Relaxed surfaces of ZrIn7Pd8 (Pm-3m)

Miller indices refer to the conventional cell with roughly a = 6.6 Å. A slab's termination, or an adsorbate's site, needn't be the most stable one. Unless it was free, the lattice is the bulk crystal's, which may come from another functional.

A (110) slab (21 In, 24 Pd and 3 Zr atoms), relaxed in r2SCAN with the first 16 atoms held:
48
Lattice="6.5535 0 0 0 9.2681 0 0 0 26.6053" pbc="T T F"
Zr 0 0 12.134
In 3.277 0 12.134
Pd 1.624 2.297 12.134
Pd 4.929 2.297 12.134
In 0 4.634 12.134
In 3.277 4.634 12.134
Pd 1.624 6.971 12.134
Pd 4.929 6.971 12.134
Pd 1.624 0 14.431
Pd 4.929 0 14.431
In 0 2.317 14.451
In 3.277 2.317 14.451
Pd 1.624 4.634 14.471
Pd 4.929 4.634 14.471
In 0 6.951 14.451
In 3.277 6.951 14.451
In 0 0 7.278
In 3.277 0 7.303
In 3.277 4.634 7.353
Zr 0 4.634 7.504
Pd 1.593 2.32 7.629
Pd 4.961 2.32 7.629
Pd 1.593 6.948 7.629
Pd 4.961 6.948 7.629
In 0 2.238 9.828
In 3.277 2.38 9.812
Pd 1.532 4.634 9.764
Pd 5.022 4.634 9.764
In 3.277 6.888 9.812
In 0 7.03 9.828
Pd 1.697 0 9.876
Pd 4.857 0 9.876
In 0 0 16.737
Pd 1.632 2.336 16.728
Pd 4.921 2.336 16.728
Pd 1.632 6.932 16.728
Pd 4.921 6.932 16.728
In 3.277 0 16.778
Zr 0 4.634 16.838
In 3.277 4.634 16.789
Pd 1.621 0 18.912
Pd 4.932 0 18.912
Pd 1.618 4.634 18.984
Pd 4.936 4.634 18.984
In 0 2.298 19.174
In 3.277 2.328 19.241
In 3.277 6.94 19.241
In 0 6.97 19.174

A (111) slab (21 In, 24 Pd and 3 Zr atoms), relaxed in r2SCAN with the first 20 atoms held:
48
Lattice="9.2681 0 0 4.634 8.0264 0 0 0 26.318" pbc="T T F"
Pd 4.634 2.675 11.251
Pd 9.268 2.652 11.284
Pd 6.931 6.7 11.284
Pd 11.605 6.7 11.284
Zr 0 0 12.221
In 4.634 0 12.221
In 2.317 4.013 12.221
In 6.951 4.013 12.221
Pd 2.297 1.326 13.159
Pd 6.971 1.326 13.159
Pd 4.634 5.374 13.159
Pd 9.268 5.351 13.192
In 4.634 2.675 14.113
In 9.268 2.675 14.113
In 6.951 6.689 14.113
In 11.585 6.689 14.113
Pd 0 0 15.034
Pd 6.971 4.025 15.067
Pd 11.565 4.025 15.067
Pd 9.268 8.003 15.067
Pd 2.368 1.367 7.831
Pd 6.9 1.367 7.831
Pd 4.634 5.292 7.831
In 9.268 2.7 8.271
In 6.972 6.676 8.271
In 11.564 6.676 8.271
Zr 4.634 2.675 8.458
Pd 4.634 0.016 9.318
Pd 2.331 4.005 9.318
Pd 6.937 4.005 9.318
Pd 0 0 9.445
In 9.268 5.351 10.159
In 2.297 1.326 10.42
In 6.971 1.326 10.42
In 4.634 5.374 10.42
Zr 9.268 5.351 16.026
In 2.323 1.341 16.1
In 6.945 1.341 16.1
In 4.634 5.344 16.1
Pd 4.634 2.675 16.938
Pd 9.268 2.678 16.906
Pd 6.953 6.687 16.906
Pd 11.583 6.687 16.906
In 0 0 17.956
In 4.634 0.028 17.96
In 2.342 3.999 17.96
In 6.927 3.999 17.96
Pd 9.268 5.351 18.495

A (221) slab (35 In, 40 Pd and 5 Zr atoms), relaxed in r2SCAN with the first 28 atoms held:
80
Lattice="9.2681 0 0 4.634 13.9021 0 0 0 25.9034" pbc="T T F"
In 4.634 3.089 11.309
Zr 9.268 3.089 11.309
In 6.951 10.04 11.309
In 11.585 10.04 11.309
Pd 2.297 4.621 11.85
Pd 6.971 4.621 11.85
Pd 4.634 11.578 11.831
Pd 9.268 11.565 11.869
In 4.634 6.179 12.401
In 9.268 6.179 12.401
In 6.951 13.13 12.401
In 11.585 13.13 12.401
Pd 9.268 0.793 12.933
Pd 4.634 0.779 12.971
Pd 6.971 7.737 12.952
Pd 11.565 7.737 12.952
In 2.317 2.317 13.493
In 6.951 2.317 13.493
In 4.634 9.268 13.493
Zr 9.268 9.268 13.493
Pd 9.268 3.855 14.015
Pd 6.971 10.799 14.034
Pd 11.565 10.799 14.034
Pd 4.634 3.841 14.054
In 2.317 5.406 14.585
In 6.951 5.406 14.585
In 4.634 12.357 14.585
In 9.268 12.357 14.585
Pd 4.634 13.209 7.862
In 2.305 0.753 8.017
In 6.963 0.753 8.017
In 9.268 7.78 8.037
In 4.634 7.758 8.09
Pd 4.634 2.252 8.751
Pd 9.268 2.415 8.781
Pd 6.97 9.263 8.755
Pd 11.566 9.263 8.755
In 9.268 10.885 8.899
In 2.346 3.867 8.983
In 6.922 3.867 8.983
Zr 4.634 10.791 9.015
Pd 6.917 12.246 9.617
Pd 11.619 12.246 9.617
Pd 4.634 5.351 9.679
Pd 9.268 5.374 9.694
In 2.333 6.887 10.14
In 6.935 6.887 10.14
In 9.268 13.797 10.06
In 9.268 0.035 10.328
Pd 2.359 1.561 10.84
Pd 6.909 1.561 10.84
Pd 4.634 8.515 10.844
Pd 9.268 8.442 10.87
Pd 9.268 6.975 15.098
Pd 6.96 13.876 15.078
Pd 11.576 13.876 15.078
Pd 4.634 6.935 15.2
In 6.976 8.54 15.568
In 11.56 8.54 15.568
Zr 4.634 1.555 15.678
In 9.268 1.669 15.772
Pd 2.346 3.18 16.223
Pd 6.922 3.18 16.223
Pd 9.268 10.117 16.215
Pd 4.634 10.113 16.466
In 9.268 4.62 16.975
In 4.634 4.629 17.062
In 6.946 11.588 17.052
In 11.591 11.588 17.052
Pd 4.634 13.238 17.119
Pd 2.321 6.27 17.163
Pd 6.947 6.27 17.163
Pd 9.268 13.141 17.167
Zr 4.634 7.765 17.748
In 2.276 0.781 17.841
In 6.992 0.781 17.841
Pd 4.634 2.107 18.106
In 9.268 7.637 18.065
Pd 6.935 9.051 18.115
Pd 11.601 9.051 18.115

A (321) slab (42 In, 48 Pd and 6 Zr atoms), relaxed in r2SCAN with the first 32 atoms held:
96
Lattice="11.351 0 0 3.7837 14.1572 0 0 0 24.6715" pbc="T T F"
In 1.892 1.011 11.018
Pd 4.721 0.994 11.003
In 7.567 1.011 11.018
Pd 10.413 1.029 11.034
Zr 3.784 8.09 11.018
Pd 6.597 8.09 11.018
In 9.459 8.09 11.018
Pd 12.322 8.09 11.018
Pd 10.413 5.54 11.902
In 1.892 5.562 11.894
Pd 4.721 5.584 11.886
In 7.567 5.562 11.894
In 3.784 12.64 11.894
Pd 6.63 12.645 11.871
In 9.459 12.64 11.894
Pd 12.289 12.636 11.917
Pd 2.813 3.034 12.77
In 5.676 3.034 12.77
Pd 8.538 3.034 12.77
Zr 11.351 3.034 12.77
Pd 4.721 10.095 12.754
In 7.567 10.112 12.77
Pd 10.413 10.13 12.785
In 13.243 10.112 12.77
Pd 0.938 0.528 13.638
In 3.784 0.506 13.646
In 9.459 0.506 13.646
Pd 2.846 7.589 13.623
In 5.676 7.584 13.646
In 11.351 7.584 13.646
Pd 6.63 0.484 13.653
Pd 8.505 7.58 13.668
In 1.98 3.972 7.486
In 3.882 11.128 7.547
In 9.534 11.135 7.563
Zr 7.634 3.995 7.686
Pd 4.796 3.874 7.843
Pd 10.413 3.88 7.79
Pd 6.675 11.042 7.798
Pd 12.317 10.979 7.841
In 5.775 1.383 8.177
In 11.455 1.415 8.164
In 7.616 8.516 8.192
In 13.299 8.535 8.289
Pd 2.944 1.541 8.558
Pd 8.596 1.659 8.564
Pd 4.738 8.658 8.569
Pd 10.445 8.687 8.586
In 11.381 6.12 9
In 13.308 13.207 8.988
Pd 8.571 6.047 9.111
In 5.682 6.132 9.074
Pd 4.867 13.219 9.201
Zr 7.618 13.165 9.156
Pd 2.869 6.068 9.28
Pd 10.468 13.193 9.286
Pd 6.688 3.545 10.123
Pd 0.997 3.587 10.248
In 5.653 10.649 10.219
Pd 8.48 10.633 10.233
Pd 14.154 10.616 10.223
In 3.824 3.541 10.268
In 9.532 3.577 10.253
In 11.33 10.652 10.252
In 3.824 5.021 14.417
In 9.499 5.006 14.449
In 5.667 12.114 14.421
Pd 8.531 12.124 14.435
Pd 14.169 12.12 14.439
Pd 12.337 4.998 14.468
Pd 6.678 5.086 14.487
Zr 11.332 12.14 14.532
Pd 4.673 2.493 15.398
Pd 10.389 2.485 15.383
Pd 12.241 9.579 15.37
Pd 6.512 9.508 15.469
In 1.876 2.5 15.567
In 7.547 2.52 15.581
In 9.412 9.571 15.633
In 3.731 9.544 15.664
Pd 4.691 7.015 16.097
Pd 10.325 7.011 16.094
Pd 6.557 14.092 16.09
Pd 12.233 14.141 16.142
Zr 7.493 7.06 16.253
In 5.594 0.084 16.377
In 13.162 7.156 16.45
In 11.283 0.121 16.468
Pd 2.833 4.702 16.841
Pd 4.667 11.793 16.832
Pd 8.496 4.715 16.924
Pd 10.397 11.796 16.9
In 7.444 11.623 17.067
In 13.19 11.695 17.075
In 5.615 4.605 17.164
In 11.284 4.612 17.157
